Relaxed structures from a DFT study of an adlayer of CH3 on Al/Co-terminated CoAl(110)

They can include metastable forms and reference structures, such as a clean host or a free molecule. Learned potentials proposed many of the starting structures, and made any amorphous part.

A slab (Al32C9Co32H27), relaxed in rev-vdW-DF2 with the first 32 atoms held:
100
Lattice="9.8332 0 0 -3.2777 9.2708 0 0 0 22.5" pbc="T T F"
Al 0 0 6
Co 2.458 0 6
Al 4.917 0 6
Co 7.375 0 6
Co -0.819 2.318 6
Al 1.639 2.318 6
Co 4.097 2.318 6
Al 6.555 2.318 6
Al -1.639 4.635 6
Co 0.819 4.635 6
Al 3.278 4.635 6
Co 5.736 4.635 6
Co -2.458 6.953 6
Al 0 6.953 6
Co 2.458 6.953 6
Al 4.917 6.953 6
Co 0.819 1.159 8.007
Al 3.278 1.159 8.007
Co 5.736 1.159 8.007
Al 8.194 1.159 8.007
Al 0 3.477 8.007
Co 2.458 3.477 8.007
Al 4.917 3.477 8.007
Co 7.375 3.477 8.007
Co -0.819 5.794 8.007
Al 1.639 5.794 8.007
Co 4.097 5.794 8.007
Al 6.555 5.794 8.007
Al -1.639 8.112 8.007
Co 0.819 8.112 8.007
Al 3.278 8.112 8.007
Co 5.736 8.112 8.007
Co 7.364 0.004 10.026
Al 9.826 0 10.038
Co -0.804 2.31 9.955
Al 1.644 2.339 9.986
Co 4.064 2.328 9.997
Al 6.551 2.324 9.998
Co 5.743 4.625 9.992
Al 8.182 4.638 10.003
Co 0.809 4.655 9.995
Co 2.477 6.935 10.025
Al -0.001 6.958 10.044
Co 7.352 6.973 10.011
Co -0.816 9.261 10.007
Al 1.636 9.264 10.037
Al 3.264 4.627 10.052
Al 4.922 6.968 10.061
Co 0.813 1.288 11.905
Co 7.369 3.464 11.946
Al 3.32 1.128 12.009
Co 5.726 1.24 11.983
Al 8.199 1.232 11.987
Al -0.086 3.519 11.967
Al 4.904 3.463 12.014
Co -0.889 5.781 12.009
Co 4.156 5.757 12.003
Al 6.545 5.779 12.023
Al -1.652 8.094 12.03
Al 3.26 8.134 12.044
Co 2.387 3.473 12.129
Al 1.6 5.786 12.06
Co 0.833 8.104 12.056
Co 5.711 8.208 12.213
C 2.029 1.714 13.594
H 0.94 1.365 13.657
C 8.192 2.848 13.772
C 4.996 5.325 13.842
C 5.364 1.758 13.929
C 2.054 4.587 13.908
C -2.829 8.256 13.892
C 4.392 8.378 13.916
C -1.087 5.75 14.022
H -1.729 8.367 14.027
H 2.609 0.891 14.063
H -0.656 3.184 14.149
C 0.913 8.128 14.081
H 3.301 8.219 14.072
H 8.119 1.817 14.17
H 1.995 5.668 14.162
H 5.961 5.71 14.225
H 2.06 2.498 14.348
H 5.639 2.743 14.328
H 7.451 3.426 14.342
H 4.946 4.311 14.267
H 7.844 0.079 14.398
H 6.111 1.077 14.364
H 4.402 1.507 14.39
H 1.182 4.155 14.42
H 2.957 4.258 14.43
H -0.316 5.097 14.45
H 7.798 5.364 14.423
H 4.226 5.905 14.368
H -3.217 9.128 14.427
H -0.925 6.724 14.479
H 1.062 7.136 14.529
H 6.784 7.359 14.484
H -0.023 8.49 14.545
H 1.686 8.783 14.493
H 4.844 7.62 14.555

A slab (Al32C9Co32H27), relaxed in rev-vdW-DF2 with the first 32 atoms held:
100
Lattice="9.8332 0 0 -3.2777 9.2708 0 0 0 22.5" pbc="T T F"
Al 0 0 6
Co 2.458 0 6
Al 4.917 0 6
Co 7.375 0 6
Co -0.819 2.318 6
Al 1.639 2.318 6
Co 4.097 2.318 6
Al 6.555 2.318 6
Al -1.639 4.635 6
Co 0.819 4.635 6
Al 3.278 4.635 6
Co 5.736 4.635 6
Co -2.458 6.953 6
Al 0 6.953 6
Co 2.458 6.953 6
Al 4.917 6.953 6
Co 0.819 1.159 8.007
Al 3.278 1.159 8.007
Co 5.736 1.159 8.007
Al 8.194 1.159 8.007
Al 0 3.477 8.007
Co 2.458 3.477 8.007
Al 4.917 3.477 8.007
Co 7.375 3.477 8.007
Co -0.819 5.794 8.007
Al 1.639 5.794 8.007
Co 4.097 5.794 8.007
Al 6.555 5.794 8.007
Al -1.639 8.112 8.007
Co 0.819 8.112 8.007
Al 3.278 8.112 8.007
Co 5.736 8.112 8.007
Al 4.929 0.017 9.969
Co 7.362 0.005 9.967
Co -0.8 2.33 10.034
Al 1.61 2.324 10.028
Co 4.091 2.323 9.952
Al 6.542 2.303 9.969
Al 3.248 4.648 10.03
Co 5.748 4.623 9.966
Al 4.917 6.948 10.003
Co 7.36 6.976 10.02
Al -3.275 9.264 10.002
Co -0.813 9.264 9.998
Al -1.628 4.622 10.051
Co 0.806 4.639 10.142
Al 0.017 6.948 10.056
Co 2.46 6.935 10.055
Al 8.196 1.129 11.936
Co 7.267 3.358 11.933
Co 0.939 8.23 11.929
Co 0.781 1.082 11.961
Al 3.268 1.238 11.951
Co 2.421 3.455 11.988
Al 4.828 3.517 11.961
Al 6.563 5.744 12.014
Co -0.839 5.817 12.013
Co 4.144 5.787 11.95
Al 3.338 8.112 11.998
Co 5.683 8.1 11.983
Co 5.724 1.206 12.074
Al -1.586 8.081 12.095
Al -0.053 3.442 12.569
Al 1.642 5.841 12.587
C 4.578 0.224 13.577
C 6.613 2.249 13.63
H 7.153 3.286 13.641
H 0.843 8.424 13.625
C 5.053 5.222 13.737
C 1.156 0 13.77
H 0.809 1.061 13.838
C 4.744 8.311 13.841
C 2.839 3.035 13.957
C -1.338 6.303 13.97
H 3.829 0.821 14.135
H 6.024 5.573 14.141
H 7.292 1.636 14.248
H 4.973 4.212 14.165
H 3.715 8.053 14.178
H 8.226 0.018 14.305
H 5.407 0.139 14.296
H 5.766 2.455 14.308
H 3.854 2.761 14.291
H 4.288 5.815 14.251
H -2.333 6.643 14.304
H -1.165 9.229 14.312
H 2.179 2.288 14.41
H 2.621 3.991 14.444
H -0.635 7.013 14.423
H 5.366 7.567 14.357
H -2.846 8.704 14.356
H -1.165 5.339 14.457
C -0.289 3.128 14.605
C 1.751 6.12 14.631
H -0.408 2.064 14.866
H 1.52 7.156 14.922
H -1.181 3.631 15.008
H 1.004 5.487 15.13
H 2.72 5.88 15.093
H 0.576 3.494 15.173

A slab (Al32C9Co32H27), relaxed in rev-vdW-DF2 with the first 32 atoms held:
100
Lattice="9.8332 0 0 -3.2777 9.2708 0 0 0 22.5" pbc="T T F"
Al 0 0 6
Co 2.458 0 6
Al 4.917 0 6
Co 7.375 0 6
Co -0.819 2.318 6
Al 1.639 2.318 6
Co 4.097 2.318 6
Al 6.555 2.318 6
Al -1.639 4.635 6
Co 0.819 4.635 6
Al 3.278 4.635 6
Co 5.736 4.635 6
Co -2.458 6.953 6
Al 0 6.953 6
Co 2.458 6.953 6
Al 4.917 6.953 6
Co 0.819 1.159 8.007
Al 3.278 1.159 8.007
Co 5.736 1.159 8.007
Al 8.194 1.159 8.007
Al 0 3.477 8.007
Co 2.458 3.477 8.007
Al 4.917 3.477 8.007
Co 7.375 3.477 8.007
Co -0.819 5.794 8.007
Al 1.639 5.794 8.007
Co 4.097 5.794 8.007
Al 6.555 5.794 8.007
Al -1.639 8.112 8.007
Co 0.819 8.112 8.007
Al 3.278 8.112 8.007
Co 5.736 8.112 8.007
Al -1.632 4.633 9.939
Al 0.013 0.009 10.029
Co 2.471 0.002 10.009
Co -0.812 2.301 9.991
Al 1.644 2.319 10.025
Co 4.091 2.325 10.046
Al 6.546 2.305 10.047
Co 0.822 4.63 9.97
Co 5.717 4.641 9.979
Al 3.279 4.66 10.041
Al -0.012 6.936 10.007
Co -2.449 6.963 9.955
Co 2.456 6.952 10.027
Al 4.904 6.961 10.039
Al 4.909 0.007 10.101
Co 4.091 9.267 10.052
Co 7.399 3.599 11.877
Co -0.909 5.695 11.905
Al 6.528 5.855 11.903
Co 0.854 1.212 12.048
Al 8.201 1.179 12.041
Al 0.013 3.451 12.01
Co 2.448 3.537 11.977
Al 4.931 3.546 12.004
Al 1.59 5.75 12.02
Al -1.671 8.105 12.026
Al 3.222 8.095 12.026
Co 5.786 8.149 11.983
Al 3.297 1.153 12.067
Co 0.704 7.954 12.05
Co 5.757 1.225 12.243
Co 4.137 5.84 12.199
C -1.352 4.314 13.571
H 7.443 3.926 13.75
C 1.829 4.296 13.803
C 6.736 7.768 13.785
C 4.447 1.273 13.94
C 7.121 1.33 13.942
C 4.969 4.765 13.878
C 3.691 7.098 13.882
H 5.33 3.72 13.997
H -1.354 5.318 14.04
C 0.404 7.599 14.032
H 3.194 8.085 14.028
H 3.352 1.145 14.095
C 1.038 1.318 14.07
H 8.224 1.432 14.076
H -2.05 7.939 14.103
H -0.726 3.68 14.223
H 1.774 5.342 14.163
H 6.543 6.775 14.217
H 0.965 3.832 14.281
H 2.714 3.865 14.289
H 5.82 5.318 14.301
H 1.663 2.129 14.448
H -0.042 6.647 14.353
H 4.63 7.198 14.425
H 6.167 8.509 14.366
H 1.468 0.404 14.501
H 4.863 0.439 14.509
H 4.647 2.201 14.491
H 6.735 2.211 14.465
H 3.032 6.44 14.458
H -0.225 8.387 14.481
H 6.887 0.448 14.553
H 0.061 1.431 14.574
H 4.154 4.851 14.603
H 1.368 7.673 14.557

A slab (Al32C10Co32H30), relaxed in rev-vdW-DF2 with the first 32 atoms held:
104
Lattice="9.8332 0 0 -3.2777 9.2708 0 0 0 22.5" pbc="T T F"
Al 0 0 6
Co 2.458 0 6
Al 4.917 0 6
Co 7.375 0 6
Co -0.819 2.318 6
Al 1.639 2.318 6
Co 4.097 2.318 6
Al 6.555 2.318 6
Al -1.639 4.635 6
Co 0.819 4.635 6
Al 3.278 4.635 6
Co 5.736 4.635 6
Co -2.458 6.953 6
Al 0 6.953 6
Co 2.458 6.953 6
Al 4.917 6.953 6
Co 0.819 1.159 8.007
Al 3.278 1.159 8.007
Co 5.736 1.159 8.007
Al 8.194 1.159 8.007
Al 0 3.477 8.007
Co 2.458 3.477 8.007
Al 4.917 3.477 8.007
Co 7.375 3.477 8.007
Co -0.819 5.794 8.007
Al 1.639 5.794 8.007
Co 4.097 5.794 8.007
Al 6.555 5.794 8.007
Al -1.639 8.112 8.007
Co 0.819 8.112 8.007
Al 3.278 8.112 8.007
Co 5.736 8.112 8.007
Co -2.459 6.957 9.946
Al 0.01 0.008 9.971
Al 1.642 2.34 9.971
Al 6.54 2.308 10.048
Co 9.013 2.306 9.954
Co 5.722 4.628 10.043
Al 8.178 4.636 9.99
Co 0.805 4.656 9.983
Co 2.469 6.947 10.047
Al -0.006 6.96 10.013
Co -0.806 9.269 9.975
Co 4.082 9.266 10.043
Al 4.922 0.003 10.075
Co 4.086 2.32 10.051
Al 3.267 4.642 10.098
Al 4.916 6.958 10.057
Co 0.808 1.251 11.858
Al -0.081 3.511 11.939
Al 3.288 1.099 11.991
Al 8.185 1.191 12.001
Al 4.876 3.478 12.03
Co 7.418 3.477 11.965
Co -0.897 5.802 11.978
Al 1.59 5.771 12.017
Al 6.587 5.856 11.964
Al -1.645 8.103 11.994
Co 0.756 8.077 12.036
Co 5.85 8.232 11.961
Co 2.309 3.456 12.103
Al 3.236 8.111 12.066
Co 5.755 1.237 12.242
Co 4.219 5.846 12.204
H 0.888 1.282 13.635
C 1.963 1.637 13.576
C 8.456 2.954 13.73
H 6.133 4.292 13.807
C 5.371 5.091 13.812
C 6.793 0.591 13.945
C 4.849 2.204 13.918
C 1.859 4.49 13.863
C 3.622 6.935 13.88
C 6.631 8.359 13.865
H 7.717 0.002 13.994
H 2.549 0.826 14.045
H 4.025 2.938 13.953
C -1.246 5.848 13.976
H 2.769 7.618 14.012
C 0.594 8.134 14.046
H 8.735 1.946 14.073
H -0.54 3.571 14.092
H 1.588 5.545 14.076
H -2.14 8.485 14.145
H 2 2.43 14.319
H 5.876 5.93 14.308
H 4.432 1.339 14.445
H 7.617 3.271 14.369
H 1.06 3.95 14.389
H 2.783 4.335 14.44
H 7.808 5.192 14.369
H -0.305 5.505 14.425
H -1.429 6.823 14.423
H 4.474 7.389 14.388
H 6.329 7.479 14.449
H 6.177 9.23 14.363
H 6.067 0.019 14.529
H 6.979 1.477 14.543
H 4.617 4.759 14.537
H 3.297 6.1 14.499
H 0.855 7.176 14.52
H -0.398 8.355 14.469
H 1.251 8.889 14.493
H 5.639 2.605 14.557

A slab (Al32C10Co32H30), relaxed in rev-vdW-DF2 with the first 32 atoms held:
104
Lattice="9.8332 0 0 -3.2777 9.2708 0 0 0 22.5" pbc="T T F"
Al 0 0 6
Co 2.458 0 6
Al 4.917 0 6
Co 7.375 0 6
Co -0.819 2.318 6
Al 1.639 2.318 6
Co 4.097 2.318 6
Al 6.555 2.318 6
Al -1.639 4.635 6
Co 0.819 4.635 6
Al 3.278 4.635 6
Co 5.736 4.635 6
Co -2.458 6.953 6
Al 0 6.953 6
Co 2.458 6.953 6
Al 4.917 6.953 6
Co 0.819 1.159 8.007
Al 3.278 1.159 8.007
Co 5.736 1.159 8.007
Al 8.194 1.159 8.007
Al 0 3.477 8.007
Co 2.458 3.477 8.007
Al 4.917 3.477 8.007
Co 7.375 3.477 8.007
Co -0.819 5.794 8.007
Al 1.639 5.794 8.007
Co 4.097 5.794 8.007
Al 6.555 5.794 8.007
Al -1.639 8.112 8.007
Co 0.819 8.112 8.007
Al 3.278 8.112 8.007
Co 5.736 8.112 8.007
Co 2.448 0.001 10.024
Co 7.385 0 10.023
Co -0.818 2.317 10.027
Co 4.07 2.318 9.993
Al 6.54 2.322 10.005
Al -1.639 4.636 9.978
Co 0.834 4.625 9.955
Al 3.278 4.636 10.001
Co 5.721 4.647 9.955
Al 0.015 6.949 10.007
Co 2.484 6.954 9.993
Co 7.373 6.955 10.027
Al 0 0.001 10.099
Al 4.916 0 10.051
Al 1.629 2.304 10.054
Al 4.927 6.968 10.055
Co 7.36 3.531 11.912
Co -0.804 5.738 11.917
Al 3.289 1.122 12.039
Co 5.731 1.237 12.015
Al 8.187 1.181 12.018
Al 0.027 3.529 12.008
Co 2.455 3.522 11.997
Al 4.917 3.487 12.003
Al 6.53 5.742 12.008
Al 1.641 5.784 12.005
Co 4.103 5.752 11.999
Co 0.825 8.034 12.018
Al -1.63 8.089 12.018
Al 3.268 8.15 12.039
Co 0.823 1.208 12.2
Co 5.734 8.068 12.201
C -0.441 1.621 13.845
C 6.868 4.066 13.796
C -0.335 5.214 13.809
C 6.999 7.666 13.847
C 2.162 0.924 13.874
C 4.397 8.366 13.873
H 3.249 1.13 14.017
C 5.675 1.433 14.03
H 8.291 1.731 13.951
C 2.179 3.785 13.964
C 4.366 5.511 13.971
H -1.732 7.557 13.954
C 0.878 7.844 14.033
H 3.311 8.154 14.015
H 7.66 3.447 14.233
H 5.934 3.725 14.242
H -0.514 4.222 14.241
H 7.042 5.058 14.229
H -1.129 5.835 14.242
H 7.768 0.08 14.326
H -0.103 2.544 14.331
H 0.597 5.554 14.257
H 6.661 6.743 14.336
H -1.216 9.213 14.333
H 4.869 2.074 14.44
H 3.031 3.221 14.373
H 1.282 3.36 14.413
H 4.285 4.508 14.392
H 2.258 4.79 14.382
H 5.263 5.937 14.419
H 3.516 6.079 14.379
H 1.683 7.203 14.444
H 5.546 0.458 14.496
H -0.186 0.812 14.535
H 1.717 1.648 14.546
H 6.592 1.846 14.463
H -0.04 7.432 14.465
H 6.743 8.477 14.533
H 1.007 8.82 14.497
H 4.845 7.649 14.552

A slab (Al32C10Co32H30), relaxed in rev-vdW-DF2 with the first 32 atoms held:
104
Lattice="9.8332 0 0 -3.2777 9.2708 0 0 0 22.5" pbc="T T F"
Al 0 0 6
Co 2.458 0 6
Al 4.917 0 6
Co 7.375 0 6
Co -0.819 2.318 6
Al 1.639 2.318 6
Co 4.097 2.318 6
Al 6.555 2.318 6
Al -1.639 4.635 6
Co 0.819 4.635 6
Al 3.278 4.635 6
Co 5.736 4.635 6
Co -2.458 6.953 6
Al 0 6.953 6
Co 2.458 6.953 6
Al 4.917 6.953 6
Co 0.819 1.159 8.007
Al 3.278 1.159 8.007
Co 5.736 1.159 8.007
Al 8.194 1.159 8.007
Al 0 3.477 8.007
Co 2.458 3.477 8.007
Al 4.917 3.477 8.007
Co 7.375 3.477 8.007
Co -0.819 5.794 8.007
Al 1.639 5.794 8.007
Co 4.097 5.794 8.007
Al 6.555 5.794 8.007
Al -1.639 8.112 8.007
Co 0.819 8.112 8.007
Al 3.278 8.112 8.007
Co 5.736 8.112 8.007
Co 2.447 0 10.024
Co 7.385 0 10.023
Co -0.818 2.316 10.026
Co 4.069 2.319 9.993
Al 6.54 2.322 10.004
Al -1.639 4.636 9.977
Co 0.834 4.626 9.955
Al 3.278 4.638 10.002
Co 5.72 4.648 9.955
Al 0.014 6.949 10.008
Co 2.483 6.954 9.993
Co 7.372 6.955 10.028
Al 0 0 10.099
Al 4.916 0.001 10.051
Al 1.628 2.304 10.053
Al 4.926 6.968 10.055
Co 7.361 3.53 11.909
Co -0.804 5.737 11.92
Al 3.289 1.122 12.039
Co 5.732 1.239 12.015
Al 8.186 1.18 12.017
Al 0.027 3.528 12.006
Co 2.455 3.524 11.995
Al 4.917 3.488 12.002
Al 6.529 5.742 12.01
Al 1.64 5.784 12.007
Co 4.102 5.754 12.002
Co 0.825 8.035 12.019
Al -1.631 8.088 12.019
Al 3.267 8.149 12.039
Co 0.824 1.209 12.199
Co 5.734 8.07 12.202
C -0.443 1.635 13.842
C 6.849 4.08 13.784
C -0.352 5.225 13.819
C 6.997 7.679 13.85
C 2.162 0.935 13.874
H 8.289 1.746 13.948
C 4.396 8.382 13.871
H 3.249 1.14 14.017
C 5.671 1.444 14.03
C 2.17 3.802 13.957
C 4.353 5.532 13.978
H -1.735 7.57 13.958
C 0.877 7.852 14.034
H 3.31 8.168 14.014
H 7.642 3.463 14.225
H 5.915 3.739 14.229
H -0.532 4.233 14.249
H 7.021 5.073 14.218
H 7.762 0.098 14.319
H -0.105 2.56 14.326
H 0.58 5.564 14.268
H -1.144 5.848 14.253
H 6.656 6.759 14.342
H -1.218 9.227 14.338
H 4.864 2.083 14.439
H 3.023 3.24 14.367
H 1.274 3.377 14.409
H 4.272 4.53 14.401
H 2.247 4.807 14.375
H 5.251 5.959 14.424
H 3.504 6.102 14.386
H 1.679 7.208 14.445
H 5.545 0.469 14.498
H -0.187 0.83 14.536
H 1.718 1.664 14.543
H 6.587 1.86 14.461
H -0.042 7.443 14.466
H 6.742 8.494 14.532
H 1.009 8.827 14.498
H 4.845 7.671 14.556

A slab (Al32C10Co32H30), relaxed in rev-vdW-DF2 with the first 32 atoms held:
104
Lattice="9.8332 0 0 -3.2777 9.2708 0 0 0 22.5" pbc="T T F"
Al 0 0 6
Co 2.458 0 6
Al 4.917 0 6
Co 7.375 0 6
Co -0.819 2.318 6
Al 1.639 2.318 6
Co 4.097 2.318 6
Al 6.555 2.318 6
Al -1.639 4.635 6
Co 0.819 4.635 6
Al 3.278 4.635 6
Co 5.736 4.635 6
Co -2.458 6.953 6
Al 0 6.953 6
Co 2.458 6.953 6
Al 4.917 6.953 6
Co 0.819 1.159 8.007
Al 3.278 1.159 8.007
Co 5.736 1.159 8.007
Al 8.194 1.159 8.007
Al 0 3.477 8.007
Co 2.458 3.477 8.007
Al 4.917 3.477 8.007
Co 7.375 3.477 8.007
Co -0.819 5.794 8.007
Al 1.639 5.794 8.007
Co 4.097 5.794 8.007
Al 6.555 5.794 8.007
Al -1.639 8.112 8.007
Co 0.819 8.112 8.007
Al 3.278 8.112 8.007
Co 5.736 8.112 8.007
Co 2.454 0.01 10.024
Co -0.818 2.316 10.028
Co 4.095 2.319 10.027
Al 6.555 2.318 9.977
Co 0.823 4.626 10.024
Co 5.72 4.646 9.955
Al 8.185 4.648 10.006
Co 2.467 6.928 9.993
Co -2.467 6.978 9.993
Al 4.916 6.953 10.002
Al 1.648 9.258 10.006
Co 4.113 9.26 9.955
Al 0.01 0.014 10.055
Al 1.639 2.318 10.099
Al 3.267 4.621 10.054
Al 0 6.953 10.051
Co 5.793 1.164 11.914
Co 7.317 3.473 11.914
Al 8.154 1.116 12.009
Al 3.302 1.159 12.019
Al -0.025 3.477 12.019
Al 4.956 3.52 12.009
Co -0.895 5.773 12.016
Al 1.6 5.793 12.039
Co 4.139 5.805 11.999
Al 6.545 5.791 12.004
Al -1.6 8.114 12.039
Co 0.895 8.134 12.016
Al 3.288 8.115 12.004
Co 5.694 8.102 11.999
Co 0.777 1.14 12.201
Co 2.5 3.496 12.201
C 6.459 0.889 13.8
C -0.03 2.196 13.847
C 3.307 2.441 13.847
C 6.652 3.753 13.799
C 1.774 4.66 13.874
C -1.774 9.248 13.873
H 3.783 1.441 13.954
H -0.505 3.196 13.954
C 4.458 5.639 13.969
C -1.101 5.764 14.031
H 1.609 5.754 14.015
C 1.103 8.146 14.031
H -1.609 8.154 14.014
C 5.373 8.271 13.969
H 5.612 1.431 14.238
H 7.337 1.386 14.232
H 7.499 3.212 14.238
H 5.774 3.257 14.231
H 6.661 4.746 14.245
H 3.172 9.167 14.248
H 2.401 0.394 14.328
H 9.051 1.566 14.337
H 4.061 3.071 14.337
H 0.877 4.243 14.328
H 4.354 4.652 14.418
H 5.378 6.047 14.39
H -1.976 6.306 14.44
H 3.641 6.253 14.376
H 1.979 7.604 14.439
H 6.19 7.656 14.377
H 4.453 7.863 14.39
H 5.478 9.258 14.418
H 0.821 2.23 14.534
H 2.458 2.407 14.534
H -1.182 4.761 14.463
H -0.226 6.213 14.499
H 0.229 7.696 14.499
H 1.183 9.149 14.463
H 0.678 0.159 14.552
H 2.599 4.477 14.552

A slab (Al32C11Co32H33), relaxed in rev-vdW-DF2 with the first 32 atoms held:
108
Lattice="9.8332 0 0 -3.2777 9.2708 0 0 0 22.5" pbc="T T F"
Al 0 0 6
Co 2.458 0 6
Al 4.917 0 6
Co 7.375 0 6
Co -0.819 2.318 6
Al 1.639 2.318 6
Co 4.097 2.318 6
Al 6.555 2.318 6
Al -1.639 4.635 6
Co 0.819 4.635 6
Al 3.278 4.635 6
Co 5.736 4.635 6
Co -2.458 6.953 6
Al 0 6.953 6
Co 2.458 6.953 6
Al 4.917 6.953 6
Co 0.819 1.159 8.007
Al 3.278 1.159 8.007
Co 5.736 1.159 8.007
Al 8.194 1.159 8.007
Al 0 3.477 8.007
Co 2.458 3.477 8.007
Al 4.917 3.477 8.007
Co 7.375 3.477 8.007
Co -0.819 5.794 8.007
Al 1.639 5.794 8.007
Co 4.097 5.794 8.007
Al 6.555 5.794 8.007
Al -1.639 8.112 8.007
Co 0.819 8.112 8.007
Al 3.278 8.112 8.007
Co 5.736 8.112 8.007
Al 4.886 0.002 9.992
Co 7.383 0.041 10.01
Al 9.826 0.016 10.044
Al 1.648 2.291 9.958
Co 4.112 2.303 10.017
Co 0.859 4.637 10.03
Al 3.312 4.624 10.015
Co 5.746 4.648 10.034
Al -1.634 4.658 9.964
Al -0.019 6.919 9.953
Co 2.448 6.92 10.023
Al 4.925 6.974 9.967
Co 7.355 6.954 10.032
Co -0.826 9.267 10.035
Al 6.538 2.34 10.054
Co 8.992 2.304 10.053
Co 2.74 3.213 11.872
Al 0.054 3.472 11.938
Co 7.297 3.702 11.923
Co 4.36 5.727 11.891
Co 0.799 7.94 11.867
Al 3.206 8.198 11.923
Co 5.61 1.142 11.963
Co 1.006 1.265 12.021
Co -0.803 5.761 11.986
Al -1.666 8.085 11.978
Co 5.609 8.052 12.008
Al 1.828 5.648 12.319
Al 8.024 1.341 12.496
Al 3.384 0.898 12.833
Al 5.009 3.466 12.764
Al 6.651 5.925 12.813
C 1.519 2.745 13.434
C -1.262 4.293 13.432
C -0.263 7.141 13.441
C 4.272 7.178 13.414
C -2.851 8.921 13.437
H 2.566 3.321 13.49
H 4.11 6.018 13.521
H 0.773 7.707 13.505
H 7.511 3.744 13.557
H 0.462 0.735 13.688
H 5.9 8.757 13.653
H 3.277 7.531 13.781
C 5.829 0.532 13.919
H -0.654 3.518 13.923
H 0.913 3.531 13.907
H -0.918 7.78 14.035
H -0.002 6.343 14.135
H 6.802 0.151 14.235
H -1.364 5.013 14.245
H 1.687 2.069 14.279
H 4.88 7.354 14.306
H -2.375 8.444 14.297
H 1.85 9.037 14.26
C 1.942 5.553 14.412
H 5.654 1.409 14.551
C 8.399 1.552 14.568
H 2.819 4.979 14.732
C 4.884 3.647 14.791
C 3.079 0.616 14.882
H -0.466 1.992 14.854
H 1.081 5.078 14.918
C 6.822 6.142 14.881
H 2.029 6.548 14.882
H 7.617 2.194 15
H 8.356 0.605 15.131
H 4.795 4.697 15.095
H 2.034 0.585 15.231
H 4.007 3.131 15.202
H -2.074 6.641 15.177
H 5.768 3.25 15.318
H 0.255 8.957 15.258
H 6.838 5.163 15.379
H 6.029 6.705 15.397
H 3.566 1.416 15.455

A slab (Al32C11Co32H33), relaxed in rev-vdW-DF2 with the first 32 atoms held:
108
Lattice="9.8332 0 0 -3.2777 9.2708 0 0 0 22.5" pbc="T T F"
Al 0 0 6
Co 2.458 0 6
Al 4.917 0 6
Co 7.375 0 6
Co -0.819 2.318 6
Al 1.639 2.318 6
Co 4.097 2.318 6
Al 6.555 2.318 6
Al -1.639 4.635 6
Co 0.819 4.635 6
Al 3.278 4.635 6
Co 5.736 4.635 6
Co -2.458 6.953 6
Al 0 6.953 6
Co 2.458 6.953 6
Al 4.917 6.953 6
Co 0.819 1.159 8.007
Al 3.278 1.159 8.007
Co 5.736 1.159 8.007
Al 8.194 1.159 8.007
Al 0 3.477 8.007
Co 2.458 3.477 8.007
Al 4.917 3.477 8.007
Co 7.375 3.477 8.007
Co -0.819 5.794 8.007
Al 1.639 5.794 8.007
Co 4.097 5.794 8.007
Al 6.555 5.794 8.007
Al -1.639 8.112 8.007
Co 0.819 8.112 8.007
Al 3.278 8.112 8.007
Co 5.736 8.112 8.007
Al 4.885 0.002 9.991
Co 7.382 0.041 10.01
Al 9.825 0.015 10.04
Al 1.646 2.291 9.958
Co 4.111 2.304 10.017
Co 0.858 4.637 10.031
Al 3.312 4.624 10.016
Co 5.745 4.649 10.034
Al -1.635 4.658 9.963
Al -0.02 6.919 9.954
Co 2.447 6.92 10.023
Al 4.924 6.975 9.967
Co 7.354 6.953 10.033
Co -0.827 9.267 10.036
Al 6.537 2.34 10.055
Co 8.99 2.304 10.052
Co 2.736 3.21 11.874
Al 0.049 3.474 11.938
Co 7.295 3.704 11.924
Co 4.358 5.73 11.892
Co 0.795 7.944 11.867
Al 3.203 8.2 11.922
Co 5.604 1.143 11.963
Co 0.992 1.262 12.021
Co -0.806 5.763 11.987
Al -1.669 8.085 11.978
Co 5.606 8.062 12.009
Al 1.824 5.65 12.317
Al 8.017 1.344 12.503
Al 3.377 0.899 12.832
Al 5.007 3.467 12.763
Al 6.647 5.928 12.812
C 1.511 2.744 13.432
C -1.265 4.296 13.434
C -0.264 7.144 13.442
C 4.269 7.183 13.412
C -2.855 8.923 13.439
H 2.562 3.313 13.491
H 4.107 6.022 13.521
H 0.773 7.708 13.505
H 7.508 3.747 13.557
H 0.457 0.737 13.692
H 5.896 8.759 13.659
H 3.273 7.535 13.779
C 5.825 0.536 13.918
H -0.658 3.523 13.927
H 0.909 3.534 13.903
H -0.917 7.785 14.038
H -0.004 6.344 14.134
H 6.798 0.157 14.236
H -1.37 5.018 14.245
H 1.671 2.067 14.277
H 4.876 7.36 14.304
H -2.375 8.444 14.295
H 1.847 9.039 14.258
C 1.939 5.552 14.41
H 5.647 1.413 14.55
C 8.393 1.555 14.574
H 2.816 4.976 14.73
C 4.883 3.65 14.789
C 3.073 0.621 14.881
H -0.471 1.996 14.86
H 1.078 5.079 14.915
C 6.816 6.145 14.88
H 2.029 6.547 14.881
H 7.612 2.198 15.008
H 8.35 0.609 15.137
H 4.793 4.7 15.092
H 2.029 0.586 15.228
H 4.007 3.133 15.202
H -2.084 6.652 15.176
H 5.768 3.255 15.316
H 0.254 8.966 15.26
H 6.839 5.168 15.378
H 6.018 6.703 15.395
H 3.556 1.426 15.45
